Relaxed structures from a DFT study of these cases:
- the reaction [C4H9O3P]H* + RuO4 → [C4H9O3P]ORuO2(OH)* at a full inhibitor layer of butylphosphonic acid (bound by BuPO3H2 + OH* → PC4H10O3* + H2O; 3.4 per nm²), less one molecule per cell, on amorphous SiO2 with 4.1 OH per nm²
- RuO4 adsorbed on a full inhibitor layer of butylphosphonic acid (bound by BuPO3H2 + OH* → PC4H10O3* + H2O; 3.4 per nm²), less one molecule per cell, on amorphous SiO2 with 4.1 OH per nm²
- the reaction O-H* + RuO4 → O-RuO3(OH)* at a full inhibitor layer of butylphosphonic acid (bound by BuPO3H2 + OH* → PC4H10O3* + H2O; 3.4 per nm²), less one molecule per cell, on amorphous SiO2 with 4.1 OH per nm²
- the reaction O-H* + RuO4 → O-RuO3(OH)* at a full inhibitor layer of butylphosphonic acid (bound by BuPO3H2 + OH* → PC4H10O3* + H2O; 3.4 per nm²) on amorphous SiO2 with 4.1 OH per nm²
- the reaction [C4H9O3P]H* + RuO4 → [C4H9O3P]ORuO2(OH)* at a full inhibitor layer of butylphosphonic acid (bound by BuPO3H2 + OH* → PC4H10O3* + H2O; 3.4 per nm²) on amorphous SiO2 with 4.1 OH per nm²
- RuO4 adsorbed on a full inhibitor layer of butylphosphonic acid (bound by BuPO3H2 + OH* → PC4H10O3* + H2O; 3.4 per nm²) on amorphous SiO2 with 4.1 OH per nm²

They can include metastable forms and reference structures, such as a clean host or a free molecule. Learned potentials proposed many of the starting structures, and made any amorphous part.

A slab (C20H57O70P5Si29), relaxed in r2SCAN+rVV10 with the first 34 atoms held:
181
Lattice="12.0481 0 0 -0.1842 12.0409 0 0 0 30" pbc="T T F"
H 6.495 8.504 6
H 1.397 2.37 6.221
H 5.891 4.253 6.189
H 11.44 11.547 6.236
O 0.269 11.591 6.618
O 0.771 2.226 6.933
O 8.161 3.645 7.092
H 10.633 4.226 7.212
Si 6.606 3.958 7.436
Si 6.571 8.685 7.449
Si 0.771 0.764 7.654
O 7.192 10.182 7.744
H 2.94 4.14 7.884
Si 9.444 3.98 8.027
O 5.941 2.668 8.148
O 7.549 7.546 8.092
O 5.076 8.57 8.086
O 2.237 0.405 8.21
O 6.488 5.182 8.481
O 9.145 0.083 8.704
O 11.695 0.874 8.784
O 9.067 5.368 8.81
O 3.884 10.753 8.875
O 9.703 2.679 8.951
Si 7.654 6.183 8.968
Si 7.948 10.878 9.001
Si 3.326 0.06 9.346
Si 10.2 1.178 9.301
Si 4.285 9.267 9.312
O 8.806 9.659 9.647
O 2.968 8.441 9.835
O 6.863 11.426 10.101
O 5.329 9.28 10.562
O 2.308 11.819 10.685
Si 2.955 4.296 9.344
O 2.96 5.892 9.504
O 4.478 1.159 9.663
Si 5.345 2.529 9.661
O 4.326 3.731 9.984
O 1.725 3.638 10.182
O 7.323 6.486 10.512
Si 2.844 7.036 10.606
O 6.522 2.69 10.778
O 10.273 1.042 10.902
Si 9.256 9.517 11.2
O 1.414 6.836 11.365
O 10.753 10.036 11.413
O 4.145 7.039 11.593
O 11.722 3.127 11.686
Si 1.278 3.298 11.714
O 9.039 8.009 11.748
Si 7.122 11.479 11.708
O 9.039 3.131 11.805
Si 7.685 7.13 11.932
Si 4.98 8.414 11.924
Si 10.406 2.232 12.014
Si 7.556 2.502 12.017
Si 2.05 0.345 12.127
O 7.767 0.903 12.144
O 8.296 10.457 12.084
O 2.094 1.97 12.196
O 0.334 11.959 12.302
O 6.448 8.028 12.493
O 1.629 4.588 12.681
Si 11.483 10.695 12.702
O 5.932 11.066 12.736
Si 1.126 6.122 12.799
O 3.926 9.263 12.817
O 7.969 5.952 13.005
O 0.455 9.479 13.111
O 2.765 11.64 13.264
O 11.641 6.174 13.391
O 10.552 1.624 13.465
O 7.028 2.974 13.485
O 1.881 7.173 13.827
O 10.463 11.201 13.838
Si 3.371 10.29 13.931
Si 1.132 8.585 14.256
Si 5.923 11.325 14.349
H 3.818 6.855 14.458
O 4.758 7.1 14.522
O 6.13 0.843 14.593
Si 8.295 5.961 14.574
Si 10.139 0.548 14.68
Si 7.233 2.015 14.799
Si 11.15 6.735 14.846
O 9.546 7.008 14.838
O 8.661 1.31 14.949
O 2.298 9.502 14.886
O 4.577 10.672 14.926
O 8.745 4.5 15.08
O 7.175 10.541 15.076
O 1.047 2.579 15.155
O -0.111 8.115 15.203
O 7.021 6.592 15.375
H 1.349 11.749 15.371
H 1.437 3.455 15.486
H 9.035 8.524 15.688
O 11.24 1.055 15.81
H 9.386 4.426 15.795
P 5.5 6.55 15.808
O 9.406 11.36 15.948
H 4.254 3.73 16.043
O 1.769 4.864 16.077
O 11.429 5.708 16.079
O 6.755 2.719 16.205
O 4.214 2.754 16.184
C 1.655 0.203 16.337
P 0.563 1.61 16.276
O 5.015 5.236 16.252
P 8.214 10.508 16.251
H 2.686 0.569 16.384
O 8.617 9.008 16.427
H 5.944 8.672 16.74
H 1.825 7.508 16.875
P 5.448 2.28 17.042
P 0.719 5.447 16.963
H 4.305 8.142 17.028
C 5.35 7.815 17.064
H 1.579 10.296 17.226
O 5.369 0.837 17.337
C 1.172 11.278 17.491
O 0.427 2.239 17.631
H 0.087 11.142 17.597
H 6.741 11.718 17.647
C 1.222 7.03 17.651
H 9.47 0.997 17.792
H 0.344 7.664 17.802
C 7.476 10.918 17.806
H 0.297 3.506 17.92
H 7.298 5.967 17.999
O 0.225 4.584 18.129
H 6.911 10.038 18.124
H 5.67 4.307 18.297
H 7.849 7.597 18.321
C 5.479 3.263 18.542
C 5.712 7.346 18.476
H 3.336 3.491 18.62
C 7.138 6.834 18.651
H 2.862 11.827 18.682
C 9.092 0.759 18.789
H 5.01 6.559 18.77
H 9.423 10.705 18.777
C 1.78 11.721 18.817
H 8.187 1.36 18.931
H 2.661 6.017 18.932
C 8.524 11.326 18.861
C 2.028 6.912 18.953
H 2.715 7.764 19.002
H 1.583 0.671 19.078
H 6.302 2.891 19.16
H 5.54 8.179 19.168
C 4.133 3.087 19.255
H 3.92 2.018 19.36
H 11.067 0.577 19.66
H 1.879 9.742 19.699
C 10.139 1.128 19.831
H 10.388 2.189 19.784
H 8.1 11.113 19.847
C 1.484 10.734 19.936
C 7.422 6.437 20.093
H 0.449 7.741 20.142
H 0.407 10.626 20.094
H 0.572 5.994 20.245
H 8.44 6.063 20.211
C 1.163 6.912 20.209
H 6.736 5.653 20.425
H 4.256 4.818 20.531
C 4.065 3.742 20.626
H 1.904 3.909 20.663
H 9.789 0.902 20.841
H 7.298 7.29 20.765
H 1.928 11.049 20.882
H 4.864 3.346 21.264
C 2.71 3.503 21.28
H 2.522 2.433 21.395
C 1.996 7.067 21.473
H 2.526 8.023 21.474
H 2.741 6.274 21.554
H 2.645 3.962 22.268
H 1.374 7.029 22.369

A slab (C20H57O74P5RuSi29), relaxed in r2SCAN+rVV10 with the first 34 atoms held:
186
Lattice="12.0481 0 0 -0.1842 12.0409 0 0 0 30" pbc="T T F"
H 6.495 8.504 6
H 1.397 2.37 6.221
H 5.891 4.253 6.189
H 11.44 11.547 6.236
O 0.269 11.591 6.618
O 0.771 2.226 6.933
O 8.161 3.645 7.092
H 10.633 4.226 7.212
Si 6.606 3.958 7.436
Si 6.571 8.685 7.449
Si 0.771 0.764 7.654
O 7.192 10.182 7.744
H 2.94 4.14 7.884
Si 9.444 3.98 8.027
O 5.941 2.668 8.148
O 7.549 7.546 8.092
O 5.076 8.57 8.086
O 2.237 0.405 8.21
O 6.488 5.182 8.481
O 9.145 0.083 8.704
O 11.695 0.874 8.784
O 9.067 5.368 8.81
O 3.884 10.753 8.875
O 9.703 2.679 8.951
Si 7.654 6.183 8.968
Si 7.948 10.878 9.001
Si 3.326 0.06 9.346
Si 10.2 1.178 9.301
Si 4.285 9.267 9.312
O 8.806 9.659 9.647
O 2.968 8.441 9.835
O 6.863 11.426 10.101
O 5.329 9.28 10.562
O 2.308 11.819 10.685
Si 2.995 4.303 9.334
O 3.008 5.898 9.477
O 4.475 1.161 9.661
Si 5.353 2.52 9.661
O 4.363 3.741 9.987
O 1.778 3.623 10.162
O 7.315 6.463 10.521
Si 2.85 7.029 10.587
O 6.521 2.649 10.796
O 10.319 1.079 10.902
Si 9.203 9.478 11.209
O 1.41 6.819 11.303
O 10.696 10.007 11.421
O 11.715 3.245 11.569
O 4.13 7.042 11.596
Si 1.279 3.325 11.68
O 9.018 7.97 11.744
Si 7.106 11.474 11.71
O 9.041 3.146 11.795
Si 4.981 8.4 11.923
Si 10.452 2.318 11.953
Si 7.597 2.438 11.985
Si 7.682 7.075 11.964
Si 2.003 0.319 12.121
O 7.909 0.865 12.063
O 8.189 10.364 12.093
O 1.986 1.949 12.206
O 0.308 11.865 12.286
O 6.415 7.946 12.528
O 1.639 4.594 12.656
Si 11.461 10.605 12.706
O 5.871 11.289 12.75
Si 1.13 6.137 12.751
O 3.997 9.261 12.88
O 8.035 5.92 13.022
O 0.372 9.384 13.158
O 2.73 11.631 13.249
O 11.633 6.21 13.288
O 10.76 1.731 13.41
O 7.045 2.785 13.495
O 1.886 7.165 13.781
O 10.418 11.158 13.822
H 5.771 4.115 13.884
Si 3.344 10.301 13.944
O 5.313 4.939 14.138
Si 1.121 8.523 14.3
Si 5.914 11.331 14.39
Si 10.312 0.59 14.471
O 9.271 4.165 14.519
Si 8.548 5.585 14.514
O 8.767 0.966 14.741
H 4.359 7.197 14.694
Si 7.439 1.856 14.809
Si 11.27 6.578 14.846
O 6.227 0.794 14.941
O 2.258 9.516 14.871
O 7.122 10.377 14.901
O 4.516 10.761 14.943
O 9.657 6.707 15.023
O -0.07 7.988 15.272
H 9.773 3.875 15.354
O 7.268 5.734 15.529
P 5.689 5.48 15.576
C 4.877 7.08 15.649
H 5.653 7.846 15.705
O 11.245 0.773 15.765
O -0.08 5.476 15.793
H 8.701 8.13 15.963
O 7.445 2.816 16.113
P 7.823 10.102 16.318
O 1.084 3.419 16.427
O 7.912 8.52 16.376
H 11.431 10.256 16.36
O 9.12 10.784 16.423
O 10.564 3.544 16.609
O 5.316 4.597 16.7
H 3.145 6.4 16.75
H 3.328 8.147 16.655
P 11.878 4.235 16.776
C 3.878 7.213 16.807
H 1.079 2.441 16.862
H 0.984 10.604 17.042
P 11.778 0.405 17.208
H 5.658 9.938 17.226
C -0.094 10.685 17.214
H 6.358 11.544 17.443
O 0.975 1.193 17.457
C 6.566 10.473 17.525
H 5.468 3.239 17.627
P 7.446 2.517 17.675
H 9.712 0.839 18.029
O 8.119 1.25 18.027
H 7.543 4.837 17.979
O 5.924 2.474 18.081
H 9.152 4.091 18.091
O 10.681 0.747 18.248
C 4.508 7.238 18.196
H 5.286 8.008 18.227
H 11.744 8.871 18.317
C 8.11 4.006 18.406
C 0.03 4.94 18.408
H 0.969 5.505 18.395
H 5.006 6.286 18.387
C 11.548 9.938 18.484
H 11.27 5.663 18.571
H 10.468 10.044 18.625
H 7.828 6.76 19.012
H 7.201 9.069 19.033
C 6.952 10.133 18.962
H 2.942 8.445 19.097
H 7.846 10.696 19.243
H 0.798 3.113 19.267
H 2.729 6.708 19.318
C 3.474 7.508 19.281
H 11.134 3.349 19.522
C 0.047 3.873 19.504
H 4.894 9.978 19.571
H 1.31 10.332 19.582
C 0.228 10.39 19.744
C 8.014 4.034 19.929
C 5.812 10.465 19.92
H 0 11.442 19.939
H 5.626 11.541 19.885
C 7.754 6.574 20.087
H 6.395 2.031 20.202
H 9.59 5.438 20.222
H 6.974 3.905 20.255
H 6.694 6.48 20.337
H 3.933 7.576 20.269
O 8.863 3.009 20.458
C 8.54 5.343 20.513
H 8.138 7.459 20.596
H 0.075 8.495 20.789
O 9.064 0.142 20.94
C 0.336 4.46 20.881
H 1.336 4.909 20.881
O 6.568 1.539 21.022
C 11.881 9.549 20.95
H 11.684 5.277 21.088
H 10.807 9.623 21.135
H 6.191 8.952 21.429
C 6.105 10.039 21.35
Ru 8.374 1.552 21.533
H 8.524 5.242 21.601
H 7.047 10.469 21.699
H 0.923 2.581 21.789
H 0.349 9.874 21.855
H 11.272 2.997 22.019
C 0.235 3.409 21.977
H 5.316 10.363 22.031
H 0.467 3.824 22.958
O 8.476 2.111 23.111

A slab (C16H48O72P4RuSi29), relaxed in r2SCAN+rVV10 with the first 34 atoms held:
170
Lattice="12.0481 0 0 -0.1842 12.0409 0 0 0 30" pbc="T T F"
H 6.495 8.504 6
H 1.397 2.37 6.221
H 5.891 4.253 6.189
H 11.44 11.547 6.236
O 0.269 11.591 6.618
O 0.771 2.226 6.933
O 8.161 3.645 7.092
H 10.633 4.226 7.212
Si 6.606 3.958 7.436
Si 6.571 8.685 7.449
Si 0.771 0.764 7.654
O 7.192 10.182 7.744
H 2.94 4.14 7.884
Si 9.444 3.98 8.027
O 5.941 2.668 8.148
O 7.549 7.546 8.092
O 5.076 8.57 8.086
O 2.237 0.405 8.21
O 6.488 5.182 8.481
O 9.145 0.083 8.704
O 11.695 0.874 8.784
O 9.067 5.368 8.81
O 3.884 10.753 8.875
O 9.703 2.679 8.951
Si 7.654 6.183 8.968
Si 7.948 10.878 9.001
Si 3.326 0.06 9.346
Si 10.2 1.178 9.301
Si 4.285 9.267 9.312
O 8.806 9.659 9.647
O 2.968 8.441 9.835
O 6.863 11.426 10.101
O 5.329 9.28 10.562
O 2.308 11.819 10.685
Si 3.002 4.301 9.333
O 2.992 5.895 9.477
O 4.47 1.166 9.66
Si 5.357 2.519 9.664
O 4.375 3.75 9.987
O 1.793 3.602 10.158
O 7.316 6.465 10.517
Si 2.85 7.029 10.589
O 6.516 2.63 10.811
O 10.344 1.096 10.901
Si 9.193 9.481 11.212
O 1.417 6.812 11.322
O 10.681 10.02 11.438
O 11.724 3.279 11.56
O 4.141 7.035 11.581
Si 1.291 3.322 11.677
O 9.024 7.972 11.738
Si 7.095 11.485 11.71
O 9.035 3.16 11.773
Si 10.454 2.356 11.927
Si 4.991 8.389 11.921
O 7.953 0.858 12.047
Si 7.604 2.428 11.996
Si 7.692 7.071 11.96
Si 2.006 0.306 12.127
O 8.169 10.357 12.104
O 1.971 1.936 12.212
O 0.314 11.842 12.323
O 6.427 7.943 12.522
O 1.684 4.58 12.653
Si 11.451 10.592 12.731
O 5.856 11.343 12.74
Si 1.165 6.12 12.774
O 4.011 9.251 12.878
O 8.067 5.913 13
O 0.329 9.355 13.201
O 2.741 11.622 13.249
O 10.767 1.775 13.392
O 11.687 6.154 13.356
O 7.072 2.754 13.509
H 5.514 4.402 13.734
O 1.922 7.163 13.786
O 10.394 11.172 13.837
Si 3.368 10.293 13.941
O 5.265 5.296 14.017
Si 1.135 8.502 14.315
Si 10.339 0.638 14.439
Si 5.941 11.305 14.398
O 9.284 4.138 14.479
Si 8.576 5.569 14.492
H 7.984 10.356 14.631
O 8.789 0.916 14.78
Si 7.452 1.839 14.835
Si 11.293 6.541 14.905
O 2.269 9.512 14.86
O 7.066 10.268 14.905
O 4.532 10.752 14.943
O 6.258 0.765 14.964
O 9.684 6.666 15.025
H 4.254 7.423 15.136
H 9.729 3.855 15.344
O -0.021 7.946 15.316
P 5.694 5.597 15.517
O 7.283 5.698 15.487
H 5.858 7.974 15.628
O 11.283 0.768 15.739
C 5.07 7.248 15.844
O 11.961 5.455 15.903
O 7.499 2.801 16.129
O 0.939 3.294 16.337
O 9.378 9.462 16.36
O 5.22 4.593 16.489
H 11.635 10.184 16.452
H 1.12 11.035 16.629
O 10.438 3.569 16.651
P 11.791 4.173 16.81
H 0.884 2.443 16.888
H 3.532 9.227 16.939
H 6.026 9.759 17.122
C 0.17 10.817 17.127
P 11.544 0.338 17.251
C 4.551 7.359 17.288
H 3.69 6.695 17.384
H 5.379 3.204 17.453
O 7.725 7.574 17.511
P 7.363 2.577 17.704
Ru 9.123 8.488 17.71
C 4.171 8.779 17.705
O 0.317 1.393 17.902
O 5.817 2.461 17.945
O 10.444 7.459 17.926
O 9.995 12.035 17.892
H 9.4 0.652 17.99
H 7.258 4.902 17.984
H 5.303 6.97 17.983
C 5.362 9.686 17.985
H 8.918 4.302 18.068
O 8.086 1.376 18.179
H 2.206 4.729 18.203
H 1.447 6.313 18.234
H 0.772 9.083 18.225
H 5.043 10.7 18.233
C 7.897 4.126 18.414
C 0.068 4.672 18.493
C 0.425 10.097 18.455
H 3.557 8.713 18.61
C 1.436 5.323 18.706
H 11.303 5.323 18.825
H 5.947 9.306 18.829
H 2.387 10.893 18.813
H 11.53 9.984 19.002
H -0.006 3.738 19.062
O 8.946 9.455 19.07
C 1.445 10.779 19.36
H 1.11 11.791 19.599
C 7.812 4.147 19.939
H 3.934 5.318 19.931
H 3.325 6.971 19.981
H 7.456 6.262 20.06
C 1.787 5.45 20.185
H 9.151 5.817 20.153
H 6.805 3.865 20.264
H 8.495 3.402 20.358
C 3.199 5.973 20.408
H 1.991 8.963 20.42
C 8.148 5.529 20.492
C 1.673 9.986 20.639
H 1.685 4.465 20.654
H 1.06 6.104 20.68
H 0.754 9.923 21.228
H 2.439 10.446 21.265
H 3.439 6.034 21.47
C 8.08 5.585 22.011
H 7.08 5.321 22.365
H 8.314 6.582 22.387
H 8.785 4.883 22.461

A slab (C16H48O72P4RuSi29), relaxed in r2SCAN+rVV10 with the first 34 atoms held:
170
Lattice="12.0481 0 0 -0.1842 12.0409 0 0 0 30" pbc="T T F"
H 6.495 8.504 6
H 1.397 2.37 6.221
H 5.891 4.253 6.189
H 11.44 11.547 6.236
O 0.269 11.591 6.618
O 0.771 2.226 6.933
O 8.161 3.645 7.092
H 10.633 4.226 7.212
Si 6.606 3.958 7.436
Si 6.571 8.685 7.449
Si 0.771 0.764 7.654
O 7.192 10.182 7.744
H 2.94 4.14 7.884
Si 9.444 3.98 8.027
O 5.941 2.668 8.148
O 7.549 7.546 8.092
O 5.076 8.57 8.086
O 2.237 0.405 8.21
O 6.488 5.182 8.481
O 9.145 0.083 8.704
O 11.695 0.874 8.784
O 9.067 5.368 8.81
O 3.884 10.753 8.875
O 9.703 2.679 8.951
Si 7.654 6.183 8.968
Si 7.948 10.878 9.001
Si 3.326 0.06 9.346
Si 10.2 1.178 9.301
Si 4.285 9.267 9.312
O 8.806 9.659 9.647
O 2.968 8.441 9.835
O 6.863 11.426 10.101
O 5.329 9.28 10.562
O 2.308 11.819 10.685
Si 2.99 4.301 9.33
O 2.999 5.896 9.464
O 4.472 1.164 9.663
Si 5.349 2.525 9.657
O 4.356 3.744 9.987
O 1.774 3.612 10.154
O 7.333 6.455 10.528
Si 2.858 7.025 10.579
O 6.524 2.677 10.776
O 10.333 1.097 10.905
Si 9.211 9.483 11.208
O 1.424 6.808 11.305
O 10.706 10.012 11.427
O 11.724 3.272 11.586
O 4.148 7.03 11.575
Si 1.293 3.324 11.68
O 9.027 7.977 11.742
Si 7.106 11.476 11.714
O 9.038 3.163 11.792
Si 10.452 2.348 11.943
Si 4.989 8.391 11.92
O 7.887 0.886 12.036
Si 7.585 2.461 11.975
Si 7.697 7.077 11.972
Si 2.01 0.309 12.126
O 8.217 10.39 12.089
O 1.98 1.939 12.206
O 0.322 11.841 12.327
O 6.426 7.949 12.521
O 1.703 4.583 12.648
Si 11.455 10.591 12.73
Si 1.185 6.124 12.759
O 5.893 11.25 12.764
O 3.999 9.242 12.879
O 8.05 5.937 13.049
O 0.323 9.351 13.211
O 2.755 11.631 13.243
O 11.708 6.161 13.336
O 10.758 1.76 13.409
O 7.019 2.822 13.469
O 1.942 7.173 13.765
O 10.406 11.172 13.84
Si 3.366 10.297 13.937
H 5.396 4.505 14.002
O 5.231 5.408 14.311
Si 1.15 8.503 14.311
Si 10.245 0.618 14.417
Si 5.935 11.317 14.414
Si 8.598 5.608 14.533
O 9.236 4.14 14.554
O 8.69 0.938 14.664
Si 7.375 1.867 14.762
O 6.158 0.816 14.887
Si 11.344 6.529 14.896
O 2.264 9.528 14.861
O 7.154 10.399 14.938
O 4.526 10.742 14.947
O 9.746 6.67 15.021
H 5.17 7.94 15.22
O 0.024 7.927 15.334
H 9.681 3.889 15.423
O 7.371 5.829 15.6
O 10.994 0.752 15.836
O 0.001 5.417 15.846
P 5.797 5.704 15.765
H 7.472 10.524 15.837
O 0.832 3.136 16.046
O 7.419 2.772 16.109
C 5.231 7.358 16.144
H 3.095 7.109 16.245
H 0.856 2.292 16.614
H 10.967 10.146 16.572
H 0.616 10.63 16.568
P 11.882 4.118 16.731
H 6.031 7.807 16.74
O 10.458 3.682 16.767
O 5.41 4.71 16.786
C 3.914 7.352 16.928
H 3.621 9.498 16.973
C 11.74 10.655 17.157
P 11.452 0.338 17.289
O 8.49 9.067 17.343
H 5.319 3.123 17.479
P 7.215 2.239 17.599
H 2.502 4.852 17.616
O 0.533 1.215 17.697
H 3.954 6.543 17.661
C 3.625 8.657 17.667
O 7.781 0.872 17.772
O 5.662 2.258 17.82
O 10.127 6.927 17.941
H 9.265 0.615 17.971
H 2.609 8.584 18.07
O 10.229 0.398 18.237
H 8.988 3.571 18.345
H 7.447 4.432 18.336
H 0.136 8.896 18.285
H 2.257 3.332 18.443
C 0.482 4.535 18.351
Ru 8.79 7.821 18.442
H 5.603 9.148 18.438
C 2.002 4.395 18.475
O 7.437 6.822 18.529
C -0.101 9.947 18.497
C 7.936 3.496 18.627
H 0.153 5.555 18.576
C 4.596 8.937 18.807
H 1.905 10.675 18.779
H -0.02 3.872 19.061
H 11.007 9.952 19.058
H 4.627 5.028 19.186
H 4.284 9.811 19.381
C 0.995 10.546 19.373
H 4.661 8.086 19.492
H 2.386 6.1 19.728
H 0.703 11.552 19.686
C 2.53 5.013 19.766
H 9.83 5.097 19.804
C 3.999 4.688 20.013
O 9.09 8.467 19.964
C 7.743 3.222 20.121
H 4.141 3.608 20.105
H 6.699 2.959 20.316
H 1.621 8.684 20.298
H 8.348 2.357 20.412
H 1.928 4.656 20.609
C 1.277 9.68 20.592
H 7.467 5.27 20.7
C 9.578 4.844 20.837
H 4.362 5.155 20.93
C 8.119 4.432 20.975
H 10.243 4.03 21.137
H 0.376 9.551 21.197
H 2.045 10.122 21.229
H 9.81 5.712 21.457
H 7.902 4.206 22.023

A slab (C16H48O72P4RuSi29), relaxed in r2SCAN+rVV10 with the first 34 atoms held:
170
Lattice="12.0481 0 0 -0.1842 12.0409 0 0 0 30" pbc="T T F"
H 6.495 8.504 6
H 1.397 2.37 6.221
H 5.891 4.253 6.189
H 11.44 11.547 6.236
O 0.269 11.591 6.618
O 0.771 2.226 6.933
O 8.161 3.645 7.092
H 10.633 4.226 7.212
Si 6.606 3.958 7.436
Si 6.571 8.685 7.449
Si 0.771 0.764 7.654
O 7.192 10.182 7.744
H 2.94 4.14 7.884
Si 9.444 3.98 8.027
O 5.941 2.668 8.148
O 7.549 7.546 8.092
O 5.076 8.57 8.086
O 2.237 0.405 8.21
O 6.488 5.182 8.481
O 9.145 0.083 8.704
O 11.695 0.874 8.784
O 9.067 5.368 8.81
O 3.884 10.753 8.875
O 9.703 2.679 8.951
Si 7.654 6.183 8.968
Si 7.948 10.878 9.001
Si 3.326 0.06 9.346
Si 10.2 1.178 9.301
Si 4.285 9.267 9.312
O 8.806 9.659 9.647
O 2.968 8.441 9.835
O 6.863 11.426 10.101
O 5.329 9.28 10.562
O 2.308 11.819 10.685
Si 3.01 4.297 9.332
O 3.011 5.893 9.467
O 4.47 1.164 9.66
Si 5.363 2.515 9.667
O 4.378 3.744 9.991
O 1.797 3.607 10.161
O 7.309 6.473 10.511
Si 2.858 7.025 10.577
O 6.524 2.622 10.807
O 10.352 1.1 10.902
Si 9.193 9.48 11.213
O 1.417 6.804 11.292
O 10.675 10.033 11.45
O 11.729 3.282 11.571
O 4.143 7.031 11.579
Si 1.296 3.32 11.678
O 9.03 7.968 11.736
Si 7.095 11.484 11.711
O 9.036 3.157 11.777
Si 10.455 2.357 11.932
Si 4.991 8.39 11.924
O 7.96 0.853 12.041
Si 7.602 2.424 12.004
Si 7.688 7.075 11.952
Si 2.012 0.302 12.132
O 8.166 10.351 12.108
O 1.978 1.935 12.216
O 0.32 11.843 12.329
O 6.439 7.967 12.509
O 1.697 4.587 12.652
Si 1.153 6.126 12.743
Si 11.446 10.602 12.743
O 5.857 11.332 12.743
O 4.003 9.242 12.882
O 8.04 5.899 12.979
O 0.312 9.356 13.213
O 11.669 6.163 13.301
O 2.744 11.613 13.254
O 10.771 1.781 13.4
O 7.074 2.735 13.511
O 1.908 7.163 13.761
H 4.464 5.239 13.923
O 10.403 11.191 13.857
Si 3.362 10.279 13.952
O 5.136 5.891 14.156
Si 1.123 8.496 14.316
Si 5.94 11.287 14.402
Si 10.329 0.656 14.455
O 9.251 4.121 14.484
Si 8.549 5.555 14.467
H 7.952 10.274 14.502
O 8.78 0.927 14.79
Si 7.43 1.834 14.836
Si 11.266 6.528 14.851
O 2.254 9.505 14.87
O 7.076 10.255 14.901
O 6.25 0.745 14.971
O 9.663 6.658 14.975
O 4.533 10.727 14.953
O -0.027 7.91 15.31
H 9.661 3.871 15.375
O 7.261 5.702 15.466
P 5.693 5.679 15.632
O 11.262 0.811 15.774
O 11.911 5.381 15.804
H 5.68 8.034 15.924
H 3.271 7.343 16.044
O 7.465 2.775 16.15
O 9.463 9.385 16.207
O 5.138 4.467 16.264
C 5.357 7.179 16.53
O 10.277 3.679 16.741
H 0.991 11.161 16.735
C 3.891 7.301 16.943
H 11.619 10.136 16.901
P 11.543 4.418 17.009
O 0.759 3.541 17.151
P 11.314 0.377 17.306
H 5.228 3.089 17.326
H 3.992 9.425 17.281
H 6.009 7.146 17.407
C 0.116 10.963 17.364
H 3.594 6.398 17.485
H 0.472 2.628 17.562
P 7.221 2.543 17.704
O 8.364 7.357 17.677
Ru 8.765 8.997 17.691
O 9.704 11.936 17.696
C 3.642 8.533 17.811
H 9.135 0.574 17.914
O 5.667 2.374 17.851
H 2.562 8.656 17.938
H 8.616 4.409 18.01
H 0.824 6.954 17.978
O 7.366 9.887 17.956
O 11.871 1.476 18.137
O 7.942 1.364 18.239
H 6.908 4.825 18.158
H 10.537 6.115 18.316
C 7.67 4.1 18.457
C 11.403 5.457 18.458
H 2.652 11.066 18.622
C 0.611 6.259 18.798
C 0.555 10.643 18.804
H 1.465 5.577 18.858
O 9.877 9.229 18.935
H 0.729 9.567 18.885
H 1.862 0.42 19.047
H 5.393 8.386 19.1
C 4.305 8.445 19.18
C 1.808 11.393 19.238
H 11.141 4.767 19.268
H 11.785 10.861 19.498
H 3.961 7.561 19.725
H 4.08 9.324 19.784
C 7.778 4.031 19.979
H 11.693 7.737 20.035
H 8.911 5.854 20.119
C 0.484 7.036 20.108
H 1.384 7.648 20.231
H 8.592 3.354 20.254
H 7.186 6.071 20.312
H 6.864 3.603 20.407
C 8.02 5.412 20.581
C 2.114 11.171 20.713
H 2.17 10.105 20.95
H 3.063 11.627 20.998
H 11.408 5.608 21.315
C 0.309 6.148 21.334
H 1.331 11.604 21.339
H 1.111 5.408 21.4
C 8.187 5.376 22.093
H 0.323 6.741 22.249
H 9.026 4.738 22.38
H 8.373 6.373 22.497
H 7.292 4.98 22.578
